Relaxed point defects in CaRb2O2 (Pbcn)

Each is one defect in a periodic cell, named by the atoms that it adds and removes. Nearby atoms may have rearranged, and its site needn't be the most stable one. Unless it was free, the lattice is the bulk crystal's, which may come from another functional.

O in place of one Rb atom (Ca16O33Rb31, charge -3), relaxed in r2SCAN:
80
Lattice="0 0 -12.7021 0 12.9134 0 10.8278 6.4567 -6.3511" pbc="T T T"
Ca 10.813 6.612 -17.484
Ca 10.737 12.994 -17.503
Rb 6.965 13.495 -16.562
Rb 9.06 16.716 -16.611
Rb 7.171 7.12 -16.471
Rb 9.167 10.379 -16.466
O 6.51 4.464 -15.774
O 9.857 7.764 -15.806
O 6.555 10.845 -15.833
O 9.657 14.015 -15.808
Ca 5.444 9.464 -14.347
Ca 5.51 16.051 -14.214
Rb 3.599 12.624 -13.839
Rb 9.348 15.66 -13.485
Rb 7.355 12.543 -13.447
Rb 9.148 9.04 -13.289
Rb 7.052 5.78 -13.157
O 3.709 9.836 -13.121
O 1.025 1.131 -12.854
O 4.329 4.452 -12.8
O 0.809 7.678 -12.811
O 9.962 11.655 -12.674
O 9.757 18.26 -12.656
O 6.582 8.548 -12.614
O 6.876 15.444 -12.532
Rb 1.77 3.724 -12.06
Rb 3.585 7.268 -12.143
Rb 1.379 10.28 -12.084
O 5.306 12.147 -11.84
Ca 5.324 10.038 -11.288
Ca 5.365 3.366 -11.099
Ca 10.786 6.585 -11.095
Rb 8.933 16.662 -10.364
Rb 9.145 10.396 -10.193
Rb 6.881 13.481 -10.216
Rb 7.014 7.396 -10.063
O 1.094 5.299 -9.663
O 4.254 8.519 -9.647
O 0.892 11.649 -9.604
Rb 3.671 12.478 -9.611
O 9.761 7.713 -9.462
O 9.644 13.978 -9.494
O 4.214 15.181 -9.499
O 6.42 4.515 -9.42
O 6.66 10.631 -9.287
Rb 3.757 5.799 -9.041
Rb 1.715 9.085 -8.928
Rb 1.638 2.657 -8.83
Ca 0.063 6.353 -7.976
Ca 5.32 9.554 -7.971
Ca 10.765 12.741 -7.978
Ca 10.714 19.216 -7.964
Ca 0.019 12.839 -7.941
Ca 5.393 16.085 -7.89
Rb 9.089 15.535 -7.159
Rb 7.02 5.828 -6.953
Rb 9.025 9.04 -7.032
Rb 7.08 12.237 -7.036
O 1.039 7.739 -6.457
O 1.088 1.205 -6.374
O 4.349 4.491 -6.372
O 4.315 10.874 -6.428
O 6.428 8.455 -6.299
O 9.738 11.627 -6.298
O 6.501 14.997 -6.24
O 9.623 18.244 -6.236
Rb 3.731 7.17 -5.838
Rb 1.721 3.872 -5.692
Rb 1.696 10.405 -5.694
Rb 3.71 13.446 -5.601
Ca 0.031 6.602 -4.78
Ca 5.433 9.816 -4.782
Ca 5.425 3.388 -4.722
O 4.533 8.3 -3.391
O 1.1 5.264 -3.275
O 0.909 11.643 -3.248
O 4.429 14.988 -3.203
Rb 1.739 2.487 -2.578
Rb 3.767 5.746 -2.609
Rb 1.961 9.079 -2.465

O in place of one Rb atom (Ca16O33Rb31, charge -2, atomic moments summing to 0.9 μB), relaxed in r2SCAN:
80
Lattice="0 0 -12.7021 0 12.9134 0 10.8278 6.4567 -6.3511" pbc="T T T"
Ca 10.812 6.632 -17.473
Ca 10.774 13.006 -17.507
Rb 6.987 13.544 -16.593
Rb 9.036 16.758 -16.567
Rb 9.196 10.385 -16.459
Rb 7.152 7.166 -16.409
O 6.461 4.484 -15.797
O 9.851 7.759 -15.785
O 6.587 10.882 -15.797
O 9.69 14.033 -15.812
Ca 5.481 9.596 -14.268
Ca 5.456 16.068 -14.244
Rb 3.476 12.761 -14.034
Rb 7.41 12.54 -13.556
Rb 9.303 15.631 -13.452
Rb 9.153 9.028 -13.261
Rb 7.057 5.776 -13.192
O 1.01 1.16 -12.86
O 3.772 10.068 -12.927
O 4.356 4.493 -12.772
O 0.886 7.682 -12.827
O 9.914 11.678 -12.675
O 6.552 8.493 -12.6
O 6.774 15.284 -12.603
O 9.755 18.243 -12.633
Rb 3.631 7.274 -12.176
Rb 1.774 3.758 -12.093
Rb 1.313 10.301 -12.058
O 5.223 11.858 -12.122
Ca 5.395 9.845 -11.153
Ca 5.398 3.35 -11.113
Ca 10.799 6.59 -11.088
Ca 10.82 13.071 -11.134
Rb 6.865 13.386 -10.373
Rb 9.002 16.66 -10.308
Rb 9.141 10.409 -10.151
Rb 7.064 7.231 -10.05
O 1.102 5.282 -9.663
Rb 3.676 12.358 -9.673
O 4.322 8.451 -9.586
O 0.917 11.663 -9.602
O 9.75 7.726 -9.466
O 9.56 13.954 -9.49
O 4.318 15.048 -9.55
O 6.467 4.461 -9.42
O 6.584 10.688 -9.337
Rb 3.774 5.764 -9.048
Rb 1.707 2.601 -8.874
Rb 1.744 9.068 -8.921
Ca 0.077 6.351 -7.977
Ca 10.768 12.771 -7.986
Ca 10.691 19.238 -7.954
Ca 5.356 9.543 -7.914
Ca 0.015 12.829 -7.931
Ca 5.409 16.044 -7.911
Rb 7.095 12.289 -7.079
Rb 9.067 15.524 -7.116
Rb 9.054 9.041 -6.978
Rb 7 5.806 -6.889
O 1.078 1.21 -6.379
O 4.329 4.485 -6.427
O 1.033 7.741 -6.447
O 4.32 10.851 -6.404
O 9.748 11.661 -6.307
O 6.45 8.468 -6.237
O 6.491 15.009 -6.225
O 9.63 18.246 -6.221
Rb 3.721 7.183 -5.789
Rb 1.699 3.899 -5.748
Rb 1.692 10.413 -5.705
Rb 3.71 13.453 -5.634
Ca 5.375 3.401 -4.741
Ca 5.446 9.844 -4.732
O 1.095 5.305 -3.294
O 4.517 8.408 -3.261
O 0.935 11.668 -3.214
O 4.356 15.013 -3.215
Rb 1.654 2.558 -2.63
Rb 3.76 5.792 -2.598
Rb 1.967 9.149 -2.427

O in place of one Ca atom (Ca15O33Rb32, charge -2), loosely relaxed in r2SCAN:
80
Lattice="0 0 -12.7021 0 12.9134 0 10.8278 6.4567 -6.3511" pbc="T T T"
Ca 10.827 12.732 -17.428
Rb 9.322 17.763 -16.66
Rb 6.885 7.182 -16.416
Rb 7.06 13.651 -16.382
Rb 8.984 10.218 -16.265
O 9.725 13.905 -15.867
O 6.568 4.431 -15.849
O 6.348 10.964 -15.721
O 9.369 7.563 -15.364
Ca 10.708 12.7 -14.267
Ca 5.459 16.074 -14.327
Ca 5.311 9.618 -14.216
Ca 10.741 19.238 -14.108
O 1.828 1.333 -13.604
Rb 9.144 15.642 -13.508
Rb 7.171 5.934 -13.392
Rb 7.069 12.212 -13.183
Rb 9.107 8.976 -12.969
O 4.487 4.543 -12.8
O 1.127 7.353 -12.686
O 4.21 10.854 -12.672
O 6.487 14.925 -12.664
O 6.402 8.577 -12.553
Rb 1.811 3.861 -12.461
O 9.675 11.718 -12.518
O 9.647 18.199 -12.406
O 1.078 1.056 -12.305
Rb 3.776 7.206 -12.16
Rb 3.925 13.572 -12.028
Rb 1.505 11.058 -11.789
Ca 5.476 3.391 -11.148
Ca 10.768 6.577 -10.993
Ca 5.326 9.811 -11.016
Rb 7.106 7.048 -10.157
Rb 7.128 13.645 -10.003
Rb 9.115 10.394 -9.835
O 4.279 15.025 -9.666
Rb 9.199 16.81 -9.737
Rb 1.368 2.063 -9.562
O 0.938 4.96 -9.465
O 4.436 8.356 -9.5
O 6.444 4.411 -9.421
O 6.392 10.945 -9.39
O 9.709 7.666 -9.308
O 9.776 14.04 -9.34
Rb 3.655 5.63 -9.068
Rb 1.639 8.774 -9.135
O 1.105 11.421 -9.016
Rb 3.701 12.261 -8.832
Ca 5.359 15.991 -7.959
Ca 5.434 9.533 -7.869
Rb 7.152 5.792 -6.986
Rb 7.102 12.131 -6.817
O 9.744 17.796 -6.749
Rb 9.258 8.758 -6.624
O 4.408 4.497 -6.452
O 1.03 7.575 -6.505
Rb 9.18 15.184 -6.521
Rb 1.657 3.934 -6.428
O 4.343 10.873 -6.405
O 1.022 1.235 -6.279
O 9.773 11.495 -6.309
O 6.377 14.827 -6.333
O 6.498 8.562 -6.146
Rb 1.604 10.351 -5.918
Rb 3.693 7.163 -5.843
Rb 3.695 13.545 -5.712
Ca 5.491 3.379 -4.821
Ca 0.001 6.584 -4.741
Ca 5.313 9.855 -4.681
Rb 1.694 2.554 -3.317
O 1.083 5.24 -3.294
O 1.12 11.758 -3.264
O 4.432 15.021 -3.317
O 4.266 8.497 -3.177
Rb 3.698 5.781 -2.65
Rb 3.654 12.421 -2.456
Rb 1.633 9.175 -2.249
Ca 0.025 6.223 -1.567
Ca 0.099 12.811 -1.525

O in place of one Ca atom (Ca15O33Rb32, charge -4), relaxed in r2SCAN:
80
Lattice="0 0 -12.7021 0 12.9134 0 10.8278 6.4567 -6.3511" pbc="T T T"
Ca 10.826 12.526 -17.479
Rb 9.338 18.349 -16.82
Rb 7.063 13.414 -16.603
Rb 6.671 7.209 -16.297
Rb 9.272 9.757 -16.085
O 9.666 13.753 -15.985
O 6.511 4.492 -15.891
O 6.471 10.792 -15.745
O 8.772 7.444 -14.765
Ca 5.52 16.035 -14.392
Ca 10.678 12.706 -14.295
Ca 10.657 6.445 -14.218
Ca 5.347 9.583 -14.187
Rb 9.245 15.86 -13.946
O 1.909 13.881 -13.798
Rb 7.159 12.304 -13.417
Rb 7.193 5.843 -13.246
O 4.352 4.301 -12.848
O 4.369 10.994 -12.711
O 6.693 15.043 -12.725
O 1.14 7.32 -12.62
Rb 8.918 8.976 -12.599
O 6.169 8.403 -12.458
O 9.654 11.758 -12.476
O 9.732 18.179 -12.461
Rb 1.587 3.282 -12.365
Rb 4.103 13.699 -12.316
Rb 3.743 6.931 -11.954
Rb 1.385 12.01 -11.69
Ca 5.528 3.371 -11.196
Ca 10.802 13.149 -11.119
Ca 5.256 9.821 -11.026
O 0.091 1.419 -10.921
Rb 7.204 13.496 -10.217
Rb 7.098 7.173 -10.019
Rb 9.194 16.783 -9.886
O 4.562 14.81 -9.711
Rb 1.483 8.756 -9.583
Rb 9.259 10.472 -9.615
O 6.353 4.542 -9.482
O 9.781 7.754 -9.54
O 4.297 8.466 -9.475
O 1.061 5.054 -9.403
O 6.469 10.819 -9.404
O 9.78 14.026 -9.289
Rb 1.81 2.365 -9.101
O 0.951 11.296 -8.939
Rb 3.611 12.125 -8.946
Rb 3.665 5.802 -8.821
Ca 5.458 15.975 -8.023
Ca 5.397 9.531 -7.856
Rb 7.211 12.207 -7.018
Rb 7.118 5.696 -6.935
O 9.767 17.882 -6.893
O 1.012 7.578 -6.575
Rb 9.221 8.617 -6.607
O 4.369 4.361 -6.472
O 9.847 11.405 -6.511
O 1.084 1.314 -6.428
O 4.473 10.997 -6.406
O 6.53 14.894 -6.394
Rb 9.339 15.27 -6.4
Rb 1.571 4.053 -6.165
O 6.327 8.383 -6.172
Rb 1.605 10.335 -6.123
Rb 3.749 13.616 -5.847
Rb 3.57 7.086 -5.644
Ca 5.563 3.34 -4.853
Ca 0.031 0.142 -4.811
Ca 5.32 9.843 -4.689
O 1.094 11.646 -3.497
O 1.2 5.351 -3.432
O 4.62 14.872 -3.391
Rb 1.884 2.554 -3.205
O 4.165 8.585 -3.152
Rb 3.613 12.294 -2.618
Rb 3.682 5.834 -2.454
Rb 1.632 9.34 -2.012
Ca 0.141 12.805 -1.799
Ca 0.161 6.237 -1.602

O in place of one Ca atom (Ca15O33Rb32, charge -1, atomic moments summing to 0.8 μB), loosely relaxed in r2SCAN:
80
Lattice="0 0 -12.7021 0 12.9134 0 10.8278 6.4567 -6.3511" pbc="T T T"
Rb 9.299 17.635 -16.634
Rb 6.881 7.176 -16.416
Rb 7.066 13.663 -16.377
Rb 8.996 10.273 -16.312
O 6.574 4.432 -15.84
O 9.731 13.94 -15.838
O 6.36 10.96 -15.729
O 9.418 7.553 -15.401
Ca 10.716 12.706 -14.255
Ca 5.453 16.07 -14.32
Ca 5.317 9.614 -14.227
Ca 10.779 19.232 -14.109
O 1.778 1.313 -13.548
Rb 9.126 15.599 -13.478
Rb 7.15 5.904 -13.355
Rb 7.079 12.219 -13.19
Rb 9.113 9.003 -13.025
O 4.473 4.541 -12.796
O 1.104 7.434 -12.68
O 4.214 10.847 -12.679
O 6.473 14.923 -12.651
O 6.425 8.571 -12.573
O 9.686 11.705 -12.512
Rb 1.805 3.902 -12.431
O 9.68 18.19 -12.445
O 1.042 1.032 -12.297
Rb 3.767 7.217 -12.173
Rb 3.928 13.553 -12.02
Rb 1.521 10.882 -11.847
Ca 5.464 3.39 -11.139
Ca 0.007 6.333 -11.062
Ca 10.772 6.586 -11.013
Ca 5.347 9.807 -11.028
Rb 7.094 7.063 -10.145
Rb 7.128 13.641 -10.005
Rb 9.108 10.392 -9.86
Rb 9.185 16.795 -9.817
O 4.277 15.017 -9.659
Rb 1.428 2.115 -9.512
O 0.95 4.987 -9.471
O 4.428 8.367 -9.516
O 6.458 4.409 -9.422
O 6.388 10.945 -9.389
O 9.711 7.656 -9.322
O 9.774 14.049 -9.335
Rb 3.671 5.639 -9.069
Rb 1.665 8.773 -9.07
O 1.101 11.448 -9.1
Rb 3.73 12.264 -8.846
Ca 5.365 15.992 -7.959
Ca 5.428 9.53 -7.876
Rb 7.103 5.804 -6.982
Rb 7.096 12.132 -6.813
Rb 9.238 8.791 -6.662
O 9.727 17.822 -6.693
Rb 9.142 15.182 -6.59
O 1.029 7.581 -6.482
Rb 1.678 3.958 -6.379
O 4.422 4.501 -6.449
O 4.317 10.861 -6.416
O 1.023 1.243 -6.304
O 9.775 11.526 -6.275
O 6.371 14.829 -6.324
O 6.502 8.564 -6.151
Rb 3.693 7.161 -5.837
Rb 1.613 10.328 -5.833
Rb 3.704 13.549 -5.719
Ca 5.484 3.377 -4.809
Ca 0.001 6.578 -4.726
Ca 5.315 9.859 -4.691
Rb 1.687 2.564 -3.281
O 1.081 5.243 -3.263
O 4.413 15.022 -3.304
O 4.279 8.493 -3.192
O 1.097 11.759 -3.244
Rb 3.705 5.77 -2.657
Rb 3.667 12.405 -2.471
Rb 1.643 9.133 -2.306
Ca 0.024 6.24 -1.549
Ca 0.066 12.806 -1.546

O in place of one Ca atom (Ca15O33Rb32, charge -3, atomic moments summing to 0.8 μB), relaxed in r2SCAN:
80
Lattice="0 0 -12.7021 0 12.9134 0 10.8278 6.4567 -6.3511" pbc="T T T"
O 10.738 7.72 -17.174
Rb 9.297 18.055 -16.774
Rb 7.057 13.497 -16.541
Rb 6.744 7.237 -16.384
Rb 9.166 9.962 -16.233
O 6.507 4.509 -15.905
O 9.675 13.768 -15.922
O 6.443 10.852 -15.755
O 9.007 7.493 -15.039
Ca 5.525 16.073 -14.367
Ca 10.716 12.671 -14.282
Ca 5.31 9.623 -14.225
Ca 10.745 19.297 -14.232
Rb 9.27 15.759 -13.775
O 1.722 13.927 -13.526
Rb 7.224 5.904 -13.379
Rb 7.157 12.301 -13.368
O 4.354 4.357 -12.837
Rb 9.011 8.972 -12.765
O 1.131 7.339 -12.661
O 4.325 10.984 -12.696
O 6.662 15.044 -12.697
O 6.263 8.46 -12.558
O 9.677 11.731 -12.487
O 9.71 18.227 -12.499
Rb 4.067 13.703 -12.259
Rb 1.643 3.424 -12.217
Rb 3.755 7.02 -12.039
Rb 1.411 11.754 -11.717
Ca 5.514 3.398 -11.182
Ca 0 6.16 -11.12
Ca 5.305 9.813 -11.057
Ca 10.812 13.123 -11.112
Rb 7.18 13.547 -10.16
Rb 7.112 7.126 -10.115
Rb 9.185 16.791 -9.902
Rb 9.22 10.452 -9.722
O 4.47 14.886 -9.706
O 6.393 4.506 -9.463
O 1.045 5.025 -9.46
O 9.766 7.732 -9.521
O 4.369 8.416 -9.522
Rb 1.551 8.725 -9.465
O 6.459 10.858 -9.426
O 9.779 14.018 -9.299
Rb 1.744 2.358 -9.026
O 1.052 11.284 -8.95
Rb 3.684 5.748 -8.899
Rb 3.686 12.162 -8.94
Ca 5.442 15.975 -8.002
Ca 5.416 9.53 -7.893
Rb 7.108 5.729 -6.959
Rb 7.198 12.167 -6.966
O 9.736 17.849 -6.873
Rb 9.235 8.626 -6.681
O 1.023 7.576 -6.559
O 4.374 4.391 -6.475
Rb 9.287 15.237 -6.508
O 1.099 1.291 -6.427
O 4.453 10.969 -6.437
O 9.857 11.393 -6.429
O 6.476 14.866 -6.363
O 6.393 8.45 -6.193
Rb 1.616 4.024 -6.051
Rb 1.641 10.345 -6.092
Rb 3.738 13.573 -5.778
Rb 3.615 7.113 -5.715
Ca 0.024 0.157 -4.805
Ca 5.513 3.344 -4.836
Ca 5.325 9.865 -4.714
O 1.115 11.696 -3.469
O 1.174 5.313 -3.403
O 4.549 14.918 -3.323
O 4.19 8.577 -3.197
Rb 1.817 2.545 -3.033
Rb 3.69 5.836 -2.51
Rb 3.583 12.344 -2.523
Rb 1.606 9.267 -2.14
Ca 0.095 12.777 -1.762
Ca 0.131 6.204 -1.593

O in place of one Ca atom (Ca15O33Rb32, charge +1, atomic moments summing to 0.8 μB), loosely relaxed in r2SCAN:
80
Lattice="0 0 -12.7021 0 12.9134 0 10.8278 6.4567 -6.3511" pbc="T T T"
Rb 9.215 17.102 -16.672
Rb 9.063 10.384 -16.517
Rb 7.021 7.149 -16.441
Rb 7.126 13.699 -16.37
O 9.92 7.09 -15.907
O 9.867 14.248 -15.863
O 6.54 4.444 -15.832
O 6.448 10.934 -15.789
Ca 5.371 9.59 -14.292
Ca 10.743 12.812 -14.313
Ca 5.405 16.053 -14.322
Rb 7.087 5.772 -13.258
Rb 9.079 15.506 -13.292
Rb 9.144 9.165 -13.23
Rb 7.001 12.212 -13.187
O 1.29 1.349 -13.149
O 4.423 4.525 -12.808
O 1.147 7.557 -12.786
O 6.529 8.548 -12.658
O 4.224 10.818 -12.748
O 6.407 14.899 -12.663
O 9.665 11.777 -12.611
O 9.768 18.149 -12.47
Rb 1.77 4.004 -12.264
Rb 3.796 7.208 -12.211
Rb 1.518 10.417 -12.065
Rb 3.713 13.56 -12.076
Ca 5.401 3.354 -11.151
Ca 0.043 6.563 -11.11
Ca 5.39 9.797 -11.11
Ca 10.819 13.044 -11.126
Ca 10.773 6.631 -10.975
O 0.246 12.968 -10.317
Rb 7.071 7.082 -10.136
Rb 7.141 13.649 -10.063
Rb 9.098 10.389 -9.964
Rb 9.181 16.828 -9.827
O 0.911 5.116 -9.569
O 4.372 8.433 -9.589
O 4.26 14.985 -9.646
O 6.453 4.399 -9.471
O 0.979 11.895 -9.542
O 6.386 10.947 -9.449
O 9.802 14.091 -9.417
O 9.677 7.617 -9.303
Rb 1.588 2.407 -9.16
Rb 3.658 5.704 -9.055
Rb 1.737 9.042 -8.858
Rb 3.857 12.292 -8.923
Ca 5.369 16.01 -7.962
Ca 5.438 9.526 -7.933
Ca 0.036 12.734 -7.644
Rb 7.112 5.802 -7.004
Rb 9.279 8.89 -6.782
Rb 7.059 12.135 -6.844
Rb 9.048 15.096 -6.795
O 9.739 17.739 -6.703
O 4.408 4.509 -6.467
O 1.069 7.611 -6.49
O 4.24 10.816 -6.495
O 0.929 1.314 -6.348
O 9.76 11.707 -6.259
O 6.33 14.822 -6.305
O 6.557 8.575 -6.198
Rb 1.7 4.046 -6.008
Rb 3.757 7.18 -5.871
Rb 3.662 13.572 -5.718
Rb 1.665 10.237 -5.579
Ca 5.436 3.381 -4.813
Ca 5.364 9.861 -4.761
O 1.056 5.224 -3.315
O 4.354 8.485 -3.273
O 1.143 11.809 -3.253
O 4.364 15.009 -3.307
Rb 1.675 2.55 -2.898
Rb 3.707 5.775 -2.688
Rb 3.735 12.369 -2.511
Rb 1.691 9.067 -2.441
Ca 0.043 6.283 -1.606
Ca 0.045 12.747 -1.542

Rb in place of one O atom (Ca16O31Rb33, charge +1), loosely relaxed in r2SCAN:
80
Lattice="0 0 -12.7021 0 12.9134 0 10.8278 6.4567 -6.3511" pbc="T T T"
Ca 10.762 6.612 -17.381
Ca 10.816 13.058 -17.444
Rb 9.099 10.322 -16.62
Rb 7.177 13.476 -16.495
Rb 7.11 7.136 -16.377
Rb 9.101 16.794 -16.348
O 9.789 14.143 -15.755
O 6.433 4.515 -15.677
O 9.821 7.726 -15.621
O 6.565 10.672 -15.583
Ca 5.148 9.491 -14.25
Ca 5.395 15.983 -14.281
Ca 10.819 19.162 -14.253
Rb 8.386 9.039 -13.461
Rb 7.131 12.263 -13.307
Rb 9.22 15.445 -13.161
Rb 7.061 5.607 -13.098
Rb 1.513 4.224 -12.826
O 1.059 7.6 -12.8
O 1.031 1.269 -12.677
O 4.235 4.222 -12.702
O 4.308 10.925 -12.736
O 9.832 11.62 -12.678
O 6.557 14.949 -12.658
O 6.022 8.213 -12.618
O 9.809 18.135 -12.56
Rb 3.839 13.565 -12.356
Rb 1.645 10.32 -12.079
Rb 3.603 6.918 -11.866
Ca 5.494 3.276 -11.094
Ca 5.287 9.731 -11.076
Ca 10.82 12.953 -11.08
Ca 10.719 6.476 -10.948
Rb 2.118 2.519 -10.253
Rb 9.263 10.163 -10.218
Rb 7.12 13.417 -10.217
Rb 6.998 7.154 -10.032
Rb 9.075 16.79 -10.005
O 1.062 5.222 -9.641
O 0.981 11.689 -9.593
O 4.618 14.756 -9.576
O 6.433 4.476 -9.45
O 4.275 8.497 -9.465
O 6.59 10.693 -9.512
O 9.714 14.123 -9.515
O 9.639 7.468 -9.29
Rb 3.7 12.152 -9.008
Rb 3.726 5.751 -8.833
Rb 1.657 9.058 -8.845
Ca 0.037 6.381 -7.937
Ca 5.492 9.554 -7.894
Ca 10.658 12.864 -7.927
Ca 5.516 16.004 -7.912
Rb 0.493 3.243 -7.759
Ca 10.791 19.197 -7.777
Rb 7.076 12.325 -7.086
Rb 9.102 9.086 -7.025
Rb 7.163 5.83 -6.93
Rb 9.196 15.489 -6.835
O 4.563 4.512 -6.388
O 1.107 7.571 -6.352
O 4.491 10.936 -6.39
O 6.549 8.496 -6.188
O 9.611 11.843 -6.216
O 6.602 14.988 -6.206
O 9.743 18.142 -6.114
Rb 3.973 13.626 -5.883
Rb 3.831 7.254 -5.835
Rb 1.84 10.298 -5.619
Rb 2.185 4.15 -5.256
Ca 5.558 3.396 -4.715
Ca 5.512 9.841 -4.712
O 4.177 8.615 -3.371
O 4.425 14.893 -3.299
O 1.005 5.205 -3.051
O 1.018 11.7 -3.111
Rb 3.733 12.125 -2.776
Rb 1.737 2.232 -2.662
Rb 1.558 8.981 -2.573
Rb 3.755 5.945 -2.454

Rb in place of one O atom (Ca16O31Rb33, charge +2, atomic moments summing to 0.3 μB), relaxed in r2SCAN:
80
Lattice="0 0 -12.7021 0 12.9134 0 10.8278 6.4567 -6.3511" pbc="T T T"
Ca 10.771 6.605 -17.387
Ca 10.792 13.057 -17.432
Rb 9.112 10.338 -16.602
Rb 7.163 13.464 -16.491
Rb 9.085 16.776 -16.366
Rb 7.125 7.157 -16.348
O 6.428 4.514 -15.674
O 9.77 14.13 -15.73
O 9.903 7.76 -15.596
O 6.576 10.66 -15.582
Ca 5.378 15.976 -14.285
Ca 10.82 19.137 -14.295
Ca 5.164 9.482 -14.247
Rb 8.428 9.044 -13.445
Rb 7.154 12.246 -13.301
Rb 9.201 15.466 -13.173
Rb 7.04 5.594 -13.074
Rb 1.508 4.302 -12.851
O 1.039 7.608 -12.786
O 1.017 1.26 -12.688
O 4.217 4.205 -12.701
O 4.318 10.915 -12.733
O 9.906 11.528 -12.672
O 6.534 14.932 -12.656
O 6.063 8.213 -12.615
O 9.841 18.187 -12.565
Rb 3.839 13.545 -12.372
Rb 1.658 10.321 -12.085
Rb 3.613 6.938 -11.881
Ca 5.469 3.261 -11.091
Ca 5.296 9.718 -11.079
Ca 10.737 6.466 -10.929
Rb 2.108 2.543 -10.356
Rb 9.219 10.223 -10.172
Rb 7.089 13.439 -10.194
Rb 6.992 7.155 -10.01
Rb 9.076 16.774 -10.03
O 1.043 5.2 -9.636
O 1.021 11.697 -9.587
O 6.444 4.463 -9.465
O 4.274 8.495 -9.463
O 6.568 10.707 -9.502
O 9.699 14.113 -9.536
O 4.553 14.772 -9.529
O 9.684 7.53 -9.34
Rb 3.764 12.108 -9.085
Rb 1.655 9.038 -8.865
Rb 3.721 5.747 -8.836
Ca 0.036 6.367 -7.927
Ca 5.473 9.559 -7.883
Ca 10.647 12.878 -7.931
Ca 5.521 16.015 -7.912
Rb 0.619 3.23 -7.75
Ca 10.779 19.205 -7.791
Rb 7.074 12.324 -7.079
Rb 9.103 9.099 -7.012
Rb 7.119 5.825 -6.9
Rb 9.173 15.5 -6.847
O 4.497 4.466 -6.396
O 1.093 7.583 -6.356
O 4.469 10.972 -6.386
O 6.544 8.5 -6.188
O 9.605 11.845 -6.222
O 6.586 14.98 -6.204
O 9.729 18.163 -6.123
Rb 3.972 13.659 -5.941
Rb 3.825 7.231 -5.828
Rb 1.848 10.244 -5.625
Rb 2.19 4.082 -5.172
Ca 5.554 3.398 -4.718
Ca 0.004 6.487 -4.734
Ca 5.501 9.844 -4.714
O 4.17 8.627 -3.371
O 4.368 14.919 -3.335
O 1.038 11.72 -3.128
O 1.01 5.213 -3.046
Rb 3.764 12.118 -2.789
Rb 1.721 2.226 -2.566
Rb 1.564 8.979 -2.563
Rb 3.773 5.969 -2.445

Rb in place of one Ca atom (Ca15O32Rb33, charge -1), relaxed in r2SCAN:
80
Lattice="0 0 -12.7021 0 12.9134 0 10.8278 6.4567 -6.3511" pbc="T T T"
Rb 7.055 7.105 -16.473
Rb 9.249 16.803 -16.511
Rb 7.061 13.62 -16.414
Rb 9.047 10.346 -16.333
O 6.575 4.381 -15.835
O 6.39 10.955 -15.761
O 9.738 14.064 -15.833
O 9.47 7.75 -15.389
Ca 5.364 9.577 -14.269
Ca 10.773 12.783 -14.284
Ca 5.463 16.032 -14.31
Ca 10.727 19.239 -14.202
Rb 7.142 5.887 -13.375
O 1.363 1.29 -13.196
Rb 7.065 12.217 -13.209
Rb 9.144 15.536 -13.248
Rb 9.113 9.005 -13.006
O 4.442 4.5 -12.817
O 1.09 7.61 -12.748
O 4.255 10.84 -12.742
O 6.408 8.521 -12.585
O 9.722 11.762 -12.576
O 6.469 14.911 -12.626
O 9.673 18.204 -12.488
Rb 1.783 3.887 -12.245
Rb 3.763 7.164 -12.164
Rb 1.581 10.345 -12.068
Rb 3.777 13.564 -12.102
Rb 0.003 0.255 -11.115
Ca 5.43 3.37 -11.14
Ca 0.003 6.495 -11.115
Ca 5.372 9.819 -11.074
Rb 7.121 7.075 -10.155
Rb 9.152 10.449 -9.982
Rb 7.086 13.643 -10.034
Rb 9.179 16.885 -9.899
O 4.254 15.005 -9.656
O 1.032 5.206 -9.562
O 4.444 8.406 -9.555
O 9.744 7.692 -9.46
O 6.449 4.396 -9.429
O 6.459 10.93 -9.435
O 9.768 14.102 -9.414
O 1.038 11.439 -9.221
Rb 1.58 2.519 -8.96
Rb 3.727 5.725 -9.008
Rb 1.736 8.817 -9.019
Rb 3.67 12.23 -8.905
Ca 5.35 15.998 -7.956
Ca 5.479 9.542 -7.92
Rb 7.161 5.772 -6.97
Rb 9.247 8.973 -6.915
Rb 7.099 12.181 -6.868
Rb 9.094 15.277 -6.862
O 9.791 17.895 -6.651
O 1.059 7.648 -6.461
O 1.088 1.233 -6.417
O 4.373 4.476 -6.441
O 4.381 10.855 -6.447
O 9.795 11.662 -6.313
O 6.388 14.862 -6.321
O 6.571 8.545 -6.218
Rb 1.651 10.429 -5.978
Rb 1.679 3.994 -5.895
Rb 3.74 7.189 -5.842
Rb 3.714 13.532 -5.719
Ca -0.001 0.168 -4.763
Ca 5.458 3.361 -4.802
Ca 0 6.626 -4.763
Ca 5.399 9.829 -4.734
O 1.155 11.748 -3.388
O 1.106 5.305 -3.301
O 4.36 8.454 -3.251
O 4.416 14.981 -3.293
Rb 1.714 2.552 -2.872
Rb 3.76 5.762 -2.666
Rb 1.685 9.077 -2.634
Rb 3.689 12.345 -2.5
Ca 0.096 12.781 -1.674
Ca 0.056 6.324 -1.591
